Relaxed structures from a DFT study of an N dangling bond (backed by two Si) near the interface of Si3N4 on the polar faces of Al0.25Ga0.75N

They can include metastable forms and reference structures, such as a clean host or a free molecule. Learned potentials proposed many of the starting structures, and made any amorphous part.

A reaction's end (Al20Ga55H22N146Si50, net moment 1 μB), relaxed in r2SCAN:
293
Lattice="11.4786 0 0 -0.4415 11.4701 0 -0.3003 -0.2072 23.7841" pbc="T T T"
H 7.275 10.317 0.017
N 10.195 1.203 0.473
N 0.041 6.633 0.541
N 9.172 4.411 0.681
N 6.988 1.983 0.781
N 3.828 2.717 0.834
N 0.747 3.524 0.838
N 6.087 5.029 0.77
N 2.124 8.9 0.837
N 10.561 9.683 0.817
N 4.301 11.082 0.775
N 1.634 0.419 0.942
N 3.1 5.807 0.943
N 8.302 7.372 0.918
N 5.242 8.044 0.908
N 7.467 10.425 1.003
Ga 8.739 2.5 1.24
Ga 10.139 7.859 1.329
Al 9.249 10.97 1.309
Ga 6.534 0.28 1.42
Ga 3.357 0.896 1.437
Al 0.403 1.681 1.353
Ga 5.685 3.19 1.397
Ga 10.95 4.875 1.399
Ga 7.833 5.574 1.446
Al 4.761 6.271 1.45
Ga 1.79 7.051 1.373
Al 0.839 10.19 1.409
Ga 2.577 4.1 1.456
Ga 6.985 8.634 1.539
Ga 3.9 9.333 1.493
N 8.79 2.516 3.249
N 9.228 10.939 3.228
N 0.358 1.756 3.269
N 10.965 4.847 3.311
N 10.103 7.843 3.289
N 0.862 10.078 3.32
N 6.526 0.207 3.367
N 3.49 0.956 3.383
N 5.66 3.322 3.355
N 2.575 4.058 3.404
N 7.824 5.548 3.368
N 4.823 6.33 3.371
N 1.736 7.113 3.371
N 6.948 8.614 3.447
N 3.896 9.322 3.418
Ga 1.684 0.446 3.919
Ga 10.098 1.243 3.939
Ga 6.996 2.015 3.928
Ga 9.202 4.287 3.95
Al 3.041 5.829 3.926
Ga 10.548 9.65 3.927
Ga 3.901 2.756 3.989
Ga 0.804 3.519 3.966
Al 6.086 5.057 3.973
Ga -0.033 6.609 3.991
Ga 8.333 7.344 3.974
Al 5.216 8.079 4.011
Al 2.136 8.857 3.995
Ga 7.456 10.435 3.964
Ga 4.343 11.145 4.032
N 1.695 0.46 5.893
N 10.099 1.228 5.891
N 6.987 1.958 5.898
N 3.894 2.752 5.932
N 0.776 3.543 5.921
N 9.255 4.301 5.899
N 6.108 5.043 5.858
N 2.999 5.843 5.852
N -0.029 6.557 5.942
N 8.339 7.361 5.909
N 5.193 8.13 5.89
N 2.165 8.852 5.897
N 10.54 9.65 5.878
N 7.424 10.455 5.915
N 4.37 11.13 5.985
Al 6.551 0.213 6.527
Ga 8.761 2.5 6.508
Ga 5.67 3.259 6.533
Ga 2.568 4.051 6.53
Al 10.985 4.8 6.525
Ga 7.876 5.558 6.495
Ga 4.775 6.32 6.517
Al 1.722 7.095 6.494
Ga 10.116 7.873 6.533
Ga 6.979 8.643 6.501
Al 3.895 9.365 6.521
Ga 9.214 10.915 6.536
Ga 3.454 0.965 6.565
Ga 0.387 1.738 6.56
Ga 0.833 10.145 6.551
N 6.543 0.214 8.43
N 8.756 2.504 8.447
N 10.998 4.785 8.422
N 7.831 5.554 8.43
N 1.728 7.096 8.384
N 6.95 8.624 8.444
N 3.925 9.327 8.411
N 3.427 1.003 8.532
N 0.422 1.696 8.53
N 5.632 3.285 8.492
N 2.609 4.005 8.495
N 4.83 6.316 8.476
N 10.113 7.908 8.475
N 0.852 10.192 8.526
N 9.219 10.911 8.484
Ga 9.203 4.311 9.028
Al 6.112 5.034 9.048
Ga -0.036 6.598 9.033
Ga 8.32 7.359 9.015
Al 5.228 8.091 9.029
Ga 10.086 1.234 9.1
Ga 6.982 1.997 9.091
Al 3.902 2.761 9.107
Ga 3.023 5.816 9.091
Ga 2.158 8.856 9.116
Ga 7.438 10.405 9.078
Ga 4.318 11.13 9.053
Al 1.721 0.453 9.176
Ga 0.839 3.506 9.152
Ga 10.563 9.692 9.192
N 9.197 4.314 10.949
N 6.135 5.006 10.938
N 8.351 7.382 10.924
N 5.219 8.091 10.915
N 10.06 1.297 11.029
N 3.908 2.771 11.016
N 2.97 5.845 11.038
N -0.012 6.632 10.957
N 7.45 10.405 11.034
N 4.279 11.042 10.997
N 1.711 0.452 11.11
N 7.037 1.977 11.061
N 2.187 8.805 11.084
N 0.814 3.473 11.162
N 10.566 9.754 11.211
Ga 10.968 4.856 11.539
Ga 6.489 0.153 11.583
Al 8.786 2.578 11.569
Ga 5.685 3.242 11.646
Ga 7.867 5.622 11.582
Ga 4.793 6.277 11.554
Ga 10.106 7.898 11.606
Ga 6.994 8.599 11.565
Al 3.937 9.264 11.611
Ga 3.515 0.967 11.656
Al 0.333 1.674 11.698
Al 1.673 7.071 11.681
Ga 2.599 4.072 11.787
Ga 9.142 11.034 11.765
Ga 0.947 10.114 11.872
H 0.012 1.251 13.217
H 2.264 2.201 13.231
H 4.044 1.161 13.298
N 6.104 -0.078 13.4
N 8.929 2.948 13.373
N 5.023 6.126 13.448
H 1.689 1.786 13.484
N 10.804 5.172 13.473
N 8.082 5.771 13.496
N 10.001 7.802 13.499
N 6.988 8.287 13.453
N 1.394 7.158 13.552
N 4.058 8.697 13.56
N 5.583 3.173 13.705
N 2.957 4.326 13.664
N 9.017 -0.009 13.797
N 1.58 9.844 13.816
H -0.025 4.481 13.883
Si 9.142 4.557 13.938
H 4.265 9.636 13.944
H 6.552 3.398 13.954
Si 8.4 7.414 14.008
Si 5.494 7.631 14.044
Si -0.207 6.825 14.125
Si 4.57 4.675 14.204
Si 2.384 8.349 14.317
H 9.327 10.982 14.345
Si 5.511 1.288 14.351
Si 8.808 1.717 14.54
Si 6.952 11.172 14.482
N 7.217 1.375 15.089
Si 2.192 3.871 15.11
Si 0.885 10.611 15.105
N 0.554 3.433 15.171
N 1.519 0.818 15.382
N 10.663 10.662 15.528
N 9.167 4.323 15.611
N 3.386 2.716 15.688
N 8.463 7.859 15.716
N 4.636 0.425 15.756
N 10.069 1.846 15.755
N 5.684 7.656 15.758
N 6.589 10.174 15.796
N 4.704 4.835 15.94
N -0.39 6.787 15.876
N 2.797 8.047 16.011
Si -0.11 0.832 16.114
Si 10.565 3.459 16.069
Si 3.027 1.162 16.152
H 9.002 5.128 16.2
N 1.937 5.255 16.237
Si 7.033 8.587 16.299
N 1.28 10.04 16.749
Si 4.544 3.338 16.823
Si 9.803 7.591 16.753
Si 4.364 7.926 16.752
Si 5.262 10.859 16.771
H 6.399 2.032 16.891
Si 0.483 5.743 17.011
Si 3.438 5.386 17.05
Si -0.376 10.22 17.15
N 4.24 9.57 17.393
N 11.027 4.229 17.502
Si 2.501 9.171 17.452
N 5.694 2.351 17.564
H 6.8 6.052 17.702
N 2.593 1.348 17.795
N 10.303 8.928 17.793
N -0.16 0.339 17.851
N 6.85 0.119 18.029
N 3.49 3.992 18.039
N 9.386 6.452 17.952
N 4.045 6.695 17.952
N 7.082 8.765 18.014
H 2.018 0.619 18.191
N 0.598 6.742 18.448
H 8.716 2.147 18.535
Si 7.919 6.004 18.656
Si 7.368 10.361 18.734
Si 2.662 2.733 18.791
Si 10.037 3.893 18.937
Si 5.917 1.279 19.002
N 9.62 2.212 18.995
N 8.341 4.44 19.207
Si 10.558 6.518 19.231
N 2.097 8.851 19.188
Si 10.351 0.693 19.275
N 8.974 10.676 19.36
Si 10.108 9.303 19.496
Si 6.495 8.13 19.577
Si 4.265 6.283 19.676
N 4.973 -0.053 19.809
N 1.284 3.033 19.817
Si 1.598 7.27 19.795
N 3.791 2.314 19.991
N 5.414 4.91 20.021
N 10.916 4.987 19.952
N 2.557 5.861 20.13
N 7.49 6.869 20.113
N 4.885 7.929 20.124
N 6.386 2.486 20.223
N 9.896 7.78 20.177
N 6.634 9.76 20.175
Si 7.095 4.055 20.299
N 2.135 0.324 20.366
Si 1.712 10.069 20.434
Si 1.118 4.658 20.472
N -0.033 9.895 20.453
Si 4.882 3.377 20.613
Si 3.767 0.749 20.651
Si 4.776 9.746 20.656
Si 1.12 1.602 20.907
N 10.98 0.941 20.997
H -0.393 10.709 20.969
Si 8.69 7.383 21.328
N 0.702 7.374 21.419
H 0.161 8.238 21.378
N 3.132 9.882 21.528
Si 7.255 10.102 21.773
N 8.36 0.292 22.013
N 7.34 4.325 22.038
N 0.771 4.833 22.187
N 9.541 6.037 22.221
N 8.203 8.757 22.181
H 7.556 0.837 22.349
N 4.066 0.946 22.331
N 4.503 3.652 22.271
N 5.525 10.154 22.261
Si 9.801 1.262 22.372
N 1.661 2.301 22.394
N 10.102 3.042 22.378
H 5.466 6.145 22.398
Si -0.166 6.247 22.504
Si 8.952 4.411 22.69
Si 5.758 4.755 22.801
Si 4.044 10.832 22.81
Si 3.417 2.417 22.897
Si 0.365 3.354 22.899
H 1.899 8.671 23.599
H 10.208 9.452 23.576
H 7.944 7.322 23.691
H 4.97 7.895 23.671

A reaction's end (Al20Ga55H22N146Si50, net moment 1 μB), relaxed in r2SCAN:
293
Lattice="11.4786 0 0 -0.4415 11.4701 0 -0.3003 -0.2072 23.7841" pbc="T T T"
H 7.275 10.316 0.018
N 10.195 1.203 0.473
N 0.04 6.633 0.541
N 9.172 4.411 0.681
N 6.988 1.983 0.781
N 3.828 2.717 0.834
N 0.747 3.524 0.838
N 6.087 5.029 0.77
N 2.124 8.9 0.837
N 10.562 9.682 0.817
N 4.301 11.082 0.775
N 1.634 0.419 0.942
N 3.1 5.807 0.943
N 8.302 7.372 0.918
N 5.242 8.044 0.908
N 7.467 10.425 1.003
Ga 8.74 2.5 1.24
Ga 10.139 7.859 1.329
Al 9.249 10.97 1.309
Ga 6.534 0.279 1.42
Ga 3.357 0.896 1.437
Al 0.403 1.68 1.353
Ga 5.685 3.19 1.397
Ga 10.95 4.874 1.399
Ga 7.833 5.574 1.446
Al 4.761 6.271 1.45
Ga 1.79 7.051 1.373
Al 0.839 10.19 1.409
Ga 2.577 4.1 1.456
Ga 6.985 8.634 1.539
Ga 3.9 9.333 1.493
N 8.79 2.516 3.249
N 9.228 10.938 3.228
N 0.358 1.756 3.269
N 10.965 4.846 3.311
N 10.103 7.843 3.289
N 0.862 10.077 3.32
N 6.526 0.207 3.367
N 3.49 0.956 3.383
N 5.66 3.322 3.355
N 2.575 4.058 3.404
N 7.824 5.548 3.368
N 4.823 6.33 3.371
N 1.736 7.113 3.371
N 6.948 8.614 3.447
N 3.896 9.322 3.418
Ga 1.684 0.446 3.919
Ga 10.098 1.243 3.939
Ga 6.997 2.014 3.928
Ga 9.202 4.287 3.95
Al 3.041 5.829 3.926
Ga 10.548 9.649 3.927
Ga 3.901 2.755 3.989
Ga 0.804 3.518 3.966
Al 6.087 5.057 3.973
Ga -0.033 6.609 3.991
Ga 8.333 7.344 3.974
Al 5.216 8.079 4.011
Al 2.136 8.857 3.995
Ga 7.456 10.435 3.964
Ga 4.343 11.145 4.032
N 1.695 0.46 5.893
N 10.099 1.228 5.891
N 6.987 1.958 5.898
N 3.894 2.752 5.932
N 0.776 3.543 5.921
N 9.255 4.301 5.899
N 6.108 5.043 5.858
N 2.999 5.842 5.852
N -0.029 6.557 5.943
N 8.339 7.36 5.91
N 5.193 8.129 5.89
N 2.165 8.852 5.897
N 10.54 9.65 5.878
N 7.424 10.455 5.915
N 4.37 11.13 5.985
Al 6.551 0.213 6.527
Ga 8.761 2.5 6.508
Ga 5.67 3.259 6.534
Ga 2.568 4.05 6.53
Al 10.985 4.8 6.525
Ga 7.876 5.558 6.495
Ga 4.775 6.32 6.517
Al 1.722 7.095 6.494
Ga 10.116 7.873 6.533
Ga 6.979 8.643 6.501
Al 3.894 9.364 6.521
Ga 9.214 10.915 6.536
Ga 3.454 0.965 6.565
Ga 0.387 1.737 6.56
Ga 0.833 10.145 6.551
N 6.543 0.214 8.43
N 8.756 2.504 8.447
N 10.998 4.785 8.422
N 7.831 5.554 8.43
N 1.728 7.096 8.384
N 6.95 8.624 8.444
N 3.925 9.327 8.411
N 3.427 1.003 8.532
N 0.422 1.696 8.53
N 5.632 3.285 8.492
N 2.609 4.005 8.495
N 4.83 6.316 8.476
N 10.113 7.908 8.475
N 0.851 10.192 8.526
N 9.219 10.911 8.484
Ga 9.203 4.311 9.028
Al 6.112 5.034 9.049
Ga -0.036 6.598 9.033
Ga 8.32 7.359 9.015
Al 5.228 8.091 9.029
Ga 10.086 1.234 9.1
Ga 6.982 1.997 9.091
Al 3.902 2.761 9.107
Ga 3.023 5.816 9.091
Ga 2.158 8.856 9.116
Ga 7.438 10.405 9.078
Ga 4.318 11.13 9.053
Al 1.721 0.453 9.176
Ga 0.839 3.506 9.152
Ga 10.563 9.692 9.192
N 9.197 4.314 10.949
N 6.135 5.006 10.938
N 8.351 7.382 10.924
N 5.219 8.091 10.915
N 10.06 1.297 11.029
N 3.908 2.771 11.016
N 2.97 5.846 11.038
N -0.012 6.633 10.957
N 7.45 10.405 11.034
N 4.279 11.042 10.997
N 1.711 0.452 11.11
N 7.037 1.977 11.061
N 2.187 8.805 11.084
N 0.814 3.474 11.161
N 10.566 9.755 11.211
Ga 10.968 4.856 11.539
Ga 6.489 0.153 11.583
Al 8.786 2.578 11.569
Ga 5.685 3.242 11.646
Ga 7.867 5.622 11.582
Ga 4.793 6.278 11.554
Ga 10.106 7.898 11.606
Ga 6.994 8.599 11.565
Al 3.937 9.264 11.611
Ga 3.515 0.967 11.657
Al 0.334 1.674 11.698
Al 1.673 7.072 11.681
Ga 2.599 4.073 11.787
Ga 9.142 11.034 11.766
Ga 0.947 10.114 11.872
H 0.01 1.252 13.216
H 2.263 2.201 13.234
H 4.042 1.159 13.298
N 6.104 -0.077 13.4
N 8.929 2.948 13.373
N 5.022 6.126 13.448
H 1.683 1.789 13.48
N 10.804 5.172 13.473
N 8.082 5.771 13.496
N 10.001 7.801 13.499
N 6.988 8.287 13.453
N 1.394 7.157 13.552
N 4.058 8.697 13.56
N 5.583 3.173 13.705
N 2.957 4.325 13.664
N 9.017 -0.009 13.797
N 1.58 9.844 13.816
H -0.025 4.48 13.882
Si 9.142 4.557 13.938
H 4.265 9.636 13.944
H 6.552 3.398 13.954
Si 8.4 7.414 14.008
Si 5.494 7.631 14.044
Si -0.207 6.825 14.125
Si 4.57 4.675 14.204
Si 2.384 8.349 14.317
H 9.327 10.982 14.345
Si 5.513 1.288 14.352
Si 8.808 1.717 14.54
Si 6.952 11.172 14.482
N 7.217 1.375 15.09
Si 2.192 3.871 15.11
Si 0.885 10.611 15.106
N 0.553 3.433 15.17
N 1.519 0.818 15.382
N 10.663 10.662 15.528
N 9.167 4.323 15.611
N 3.386 2.716 15.688
N 8.463 7.859 15.716
N 4.636 0.426 15.757
N 10.069 1.846 15.755
N 5.684 7.655 15.758
N 6.589 10.174 15.796
N 4.704 4.835 15.94
N -0.39 6.787 15.876
N 2.797 8.047 16.011
Si -0.109 0.833 16.114
Si 10.566 3.459 16.069
Si 3.027 1.162 16.152
H 9.002 5.128 16.2
N 1.937 5.255 16.237
Si 7.033 8.587 16.299
N 1.28 10.04 16.75
Si 4.544 3.338 16.824
Si 9.803 7.591 16.753
Si 4.364 7.926 16.752
Si 5.262 10.859 16.772
H 6.4 2.033 16.892
Si 3.438 5.386 17.05
Si 0.483 5.743 17.011
Si -0.376 10.22 17.15
N 4.24 9.57 17.393
N 11.027 4.229 17.502
Si 2.501 9.171 17.452
N 5.694 2.351 17.564
H 6.8 6.051 17.702
N 2.593 1.348 17.795
N 10.303 8.928 17.793
N -0.16 0.339 17.851
N 6.85 0.119 18.029
N 3.49 3.992 18.039
N 9.386 6.452 17.952
N 4.045 6.695 17.952
N 7.082 8.765 18.014
H 2.017 0.62 18.19
N 0.598 6.742 18.448
H 8.72 2.147 18.526
Si 7.919 6.004 18.656
Si 7.368 10.361 18.734
Si 2.662 2.733 18.791
Si 10.037 3.893 18.937
Si 5.917 1.279 19.002
N 9.62 2.212 18.994
N 8.341 4.44 19.208
Si 10.559 6.518 19.232
N 2.097 8.851 19.188
Si 10.351 0.693 19.274
N 8.974 10.676 19.36
Si 10.108 9.303 19.496
Si 6.495 8.13 19.577
Si 4.266 6.283 19.676
N 4.973 -0.053 19.809
N 1.284 3.033 19.817
Si 1.598 7.27 19.795
N 3.791 2.314 19.991
N 5.414 4.91 20.021
N 10.916 4.987 19.952
N 2.558 5.861 20.131
N 7.491 6.869 20.113
N 4.885 7.929 20.123
N 6.386 2.486 20.224
N 9.896 7.78 20.177
N 6.634 9.76 20.175
Si 7.095 4.054 20.3
N 2.135 0.324 20.366
Si 1.712 10.069 20.434
Si 1.119 4.658 20.473
N -0.033 9.896 20.453
Si 4.882 3.377 20.613
Si 3.767 0.749 20.651
Si 4.776 9.746 20.655
Si 1.12 1.602 20.907
N 10.98 0.942 20.996
H -0.393 10.71 20.968
Si 8.69 7.383 21.328
N 0.702 7.374 21.419
H 0.161 8.238 21.378
N 3.132 9.883 21.528
Si 7.255 10.102 21.773
N 8.36 0.291 22.013
N 7.34 4.325 22.039
N 0.772 4.833 22.188
N 9.541 6.037 22.221
N 8.203 8.757 22.181
H 7.556 0.837 22.349
N 4.066 0.946 22.331
N 4.503 3.652 22.272
N 5.525 10.154 22.261
Si 9.801 1.262 22.372
N 1.661 2.301 22.394
N 10.102 3.042 22.378
H 5.466 6.145 22.398
Si -0.166 6.246 22.504
Si 8.952 4.411 22.69
Si 5.758 4.755 22.801
Si 4.043 10.832 22.81
Si 3.417 2.417 22.897
Si 0.365 3.354 22.899
H 1.899 8.671 23.6
H 10.209 9.452 23.576
H 7.944 7.321 23.691
H 4.97 7.895 23.671

A reaction's end (Al20Ga55H22N146Si50, net moment 1 μB), relaxed in r2SCAN:
293
Lattice="11.4786 0 0 -0.4415 11.4701 0 -0.3003 -0.2072 23.7841" pbc="T T T"
H 7.273 10.325 0.018
N 10.197 1.202 0.476
N 0.042 6.633 0.539
N 9.173 4.409 0.681
N 6.99 1.983 0.78
N 3.832 2.717 0.835
N 0.749 3.524 0.839
N 6.089 5.029 0.765
N 2.126 8.901 0.835
N 10.563 9.684 0.816
N 4.304 11.083 0.778
N 1.636 0.42 0.942
N 3.102 5.808 0.941
N 8.303 7.373 0.916
N 5.244 8.045 0.905
N 7.468 10.426 1.004
Ga 8.741 2.5 1.242
Ga 10.14 7.86 1.327
Al 9.25 10.971 1.311
Ga 6.536 0.281 1.423
Ga 3.359 0.896 1.437
Al 0.405 1.681 1.354
Ga 5.689 3.191 1.396
Ga 10.951 4.875 1.398
Ga 7.835 5.575 1.442
Al 4.764 6.272 1.446
Ga 1.792 7.052 1.369
Al 0.84 10.191 1.408
Ga 2.579 4.101 1.454
Ga 6.987 8.636 1.538
Ga 3.902 9.333 1.492
N 9.229 10.941 3.229
N 0.36 1.759 3.269
N 8.791 2.518 3.25
N 10.966 4.849 3.309
N 10.104 7.846 3.287
N 0.863 10.08 3.319
N 6.529 0.21 3.369
N 3.493 0.958 3.382
N 5.664 3.325 3.354
N 2.578 4.061 3.402
N 7.826 5.55 3.365
N 4.826 6.333 3.368
N 1.738 7.117 3.366
N 6.949 8.617 3.446
N 3.899 9.324 3.417
Ga 1.686 0.449 3.917
Ga 10.099 1.246 3.939
Ga 6.999 2.017 3.931
Ga 9.203 4.29 3.948
Al 3.044 5.834 3.921
Ga 10.549 9.653 3.925
Ga 3.905 2.758 3.985
Ga 0.807 3.522 3.963
Al 6.088 5.061 3.971
Ga -0.03 6.613 3.986
Ga 8.332 7.346 3.971
Al 5.218 8.082 4.012
Al 2.139 8.86 3.992
Ga 7.457 10.438 3.966
Ga 4.346 11.147 4.032
N 3.002 5.851 5.847
N 1.697 0.466 5.889
N 10.101 1.233 5.892
N 6.992 1.962 5.902
N 3.9 2.755 5.927
N 0.779 3.549 5.919
N 9.254 4.304 5.898
N 6.109 5.048 5.857
N -0.026 6.563 5.935
N 8.336 7.364 5.907
N 5.195 8.135 5.891
N 2.168 8.857 5.893
N 10.539 9.656 5.876
N 7.426 10.46 5.917
N 4.374 11.133 5.984
Al 6.553 0.217 6.532
Ga 8.765 2.503 6.513
Ga 5.674 3.264 6.533
Ga 2.576 4.058 6.517
Al 10.984 4.808 6.516
Ga 7.876 5.562 6.495
Ga 4.778 6.326 6.518
Al 1.725 7.102 6.49
Ga 10.115 7.875 6.522
Ga 6.98 8.649 6.505
Al 3.896 9.37 6.525
Ga 0.836 10.149 6.544
Ga 9.214 10.921 6.539
Ga 3.459 0.969 6.56
Ga 0.389 1.742 6.556
N 6.545 0.219 8.437
N 10.992 4.799 8.411
N 7.83 5.556 8.431
N 1.73 7.106 8.381
N 6.95 8.633 8.449
N 3.925 9.335 8.415
N 3.431 1.008 8.522
N 0.425 1.709 8.532
N 8.764 2.505 8.457
N 5.638 3.289 8.491
N 2.621 4.017 8.478
N 4.834 6.324 8.476
N 10.107 7.907 8.459
N 0.853 10.199 8.513
N 9.219 10.921 8.489
Ga 9.203 4.316 9.03
Ga -0.035 6.61 9.023
Ga 8.318 7.363 9.013
Al 5.226 8.1 9.033
Ga 10.093 1.238 9.11
Ga 6.986 2.002 9.095
Al 3.905 2.764 9.1
Ga 0.849 3.535 9.111
Al 6.111 5.039 9.05
Ga 3.026 5.826 9.09
Ga 2.155 8.869 9.123
Ga 7.44 10.414 9.093
Ga 4.318 11.139 9.066
Al 1.729 0.457 9.161
Ga 10.564 9.687 9.171
N 6.131 5.008 10.944
N -0.012 6.646 10.945
N 8.342 7.382 10.921
N 5.213 8.1 10.92
N 3.909 2.776 11.001
N 9.198 4.316 10.955
N 2.97 5.857 11.037
N 4.274 11.058 11.007
N 1.702 0.474 11.085
N 10.089 1.308 11.064
N 7.048 1.986 11.067
N 0.83 3.524 11.115
N 2.172 8.828 11.091
N 7.455 10.422 11.057
N 10.56 9.73 11.161
Ga 10.968 4.88 11.525
Ga 6.48 0.17 11.596
Al 0.379 1.741 11.581
Al 8.794 2.582 11.585
Ga 5.677 3.237 11.632
Ga 7.862 5.625 11.584
Ga 4.789 6.284 11.557
Ga 10.099 7.899 11.593
Ga 6.99 8.607 11.566
Al 3.925 9.278 11.614
Ga 3.49 0.979 11.704
Al 1.671 7.087 11.678
Ga 2.615 4.073 11.78
Ga 9.179 11.018 11.777
Ga 0.908 10.14 11.896
H 0.024 0.21 13.097
H 0.199 1.101 13.222
H 3.74 1.14 13.29
N 6.082 0.01 13.424
N 8.949 2.942 13.395
N 10.792 5.207 13.452
N 8.076 5.774 13.5
N 5.009 6.114 13.455
N 9.993 7.824 13.491
N 6.98 8.285 13.453
N 1.395 7.152 13.552
N 4.06 8.693 13.564
N 5.569 3.149 13.723
N 2.951 4.282 13.656
N 8.996 0.006 13.83
N 1.589 9.827 13.838
H 6.54 3.393 13.95
H -0.015 4.543 13.869
Si 9.148 4.569 13.936
Si 8.397 7.421 14.007
Si 5.49 7.622 14.046
H 4.259 9.627 13.959
Si -0.214 6.848 14.116
Si 4.554 4.661 14.21
H 0.446 2.661 14.287
Si 2.387 8.34 14.326
Si 5.575 1.344 14.443
H 9.291 10.971 14.374
Si 6.936 11.192 14.497
Si 8.815 1.724 14.582
N 0.546 3.393 14.997
Si 2.171 3.902 15.116
Si 0.877 10.596 15.114
N 7.231 1.397 15.153
N 1.497 0.808 15.369
N 9.199 4.321 15.605
N 10.655 10.635 15.562
N 3.359 2.732 15.704
N 8.464 7.865 15.716
N 4.638 0.457 15.772
N 10.088 1.835 15.773
N 5.687 7.653 15.76
N 6.573 10.178 15.794
N 4.701 4.831 15.944
N -0.387 6.796 15.871
Si 10.611 3.456 16.028
N 2.803 8.039 16.018
Si 3.002 1.172 16.14
Si -0.121 0.797 16.157
H 9.04 5.114 16.212
N 1.944 5.252 16.245
Si 7.031 8.591 16.298
Si 4.528 3.339 16.837
Si 9.803 7.588 16.754
Si 4.369 7.925 16.755
N 1.286 10.033 16.762
Si 5.254 10.863 16.783
H 6.412 2.062 16.924
Si 0.495 5.752 17.006
Si 3.438 5.393 17.054
Si -0.363 10.194 17.175
N 4.24 9.571 17.395
N 11.072 4.205 17.469
Si 2.505 9.163 17.458
N 5.686 2.362 17.582
H 6.807 6.045 17.693
N 2.578 1.352 17.789
N 10.302 8.91 17.81
N -0.15 0.314 17.88
N 9.395 6.433 17.944
N 6.847 0.12 18.036
N 4.053 6.696 17.957
N 7.081 8.766 18.012
N 3.483 4.001 18.053
H 2.03 0.613 18.201
N 0.604 6.742 18.445
H 8.734 2.136 18.522
Si 7.924 5.99 18.65
Si 7.365 10.359 18.74
Si 2.66 2.731 18.793
Si 10.057 3.883 18.909
Si 5.91 1.276 19.011
N 9.636 2.203 18.986
N 8.35 4.426 19.197
Si 10.564 6.51 19.228
N 2.101 8.846 19.196
Si 10.353 0.682 19.29
N 8.971 10.668 19.371
Si 10.104 9.292 19.51
Si 6.497 8.123 19.576
Si 4.27 6.275 19.679
N 4.972 -0.064 19.813
N 1.288 3.024 19.825
Si 1.602 7.264 19.798
N 10.924 4.975 19.935
N 3.802 2.303 19.981
N 5.421 4.902 20.02
N 2.561 5.856 20.133
N 7.494 6.859 20.104
N 4.889 7.922 20.13
N 6.393 2.476 20.232
N 9.897 7.765 20.179
N 6.633 9.752 20.178
Si 7.105 4.044 20.295
N 2.135 0.317 20.368
Si 1.713 10.061 20.442
Si 1.119 4.651 20.471
N -0.034 9.885 20.465
Si 4.888 3.37 20.611
Si 3.768 0.742 20.653
Si 4.776 9.736 20.661
Si 1.121 1.594 20.913
N 10.982 0.933 21.006
H -0.392 10.7 20.98
Si 8.69 7.37 21.327
N 0.704 7.367 21.419
H 0.163 8.232 21.378
N 3.133 9.876 21.536
Si 7.256 10.093 21.775
N 8.363 0.282 22.02
N 7.345 4.321 22.035
N 0.77 4.828 22.185
N 9.543 6.028 22.22
N 8.202 8.745 22.179
N 4.067 0.943 22.332
N 4.504 3.648 22.269
N 5.527 10.148 22.265
H 7.559 0.826 22.357
Si 9.802 1.256 22.379
N 1.663 2.296 22.398
N 10.104 3.036 22.381
H 5.469 6.142 22.392
Si -0.165 6.242 22.503
Si 8.954 4.404 22.69
Si 5.761 4.752 22.796
Si 4.046 10.829 22.813
Si 3.419 2.414 22.898
Si 0.366 3.35 22.899
H 1.903 8.675 23.598
H 10.21 9.454 23.576
H 7.945 7.326 23.689
H 4.973 7.898 23.668
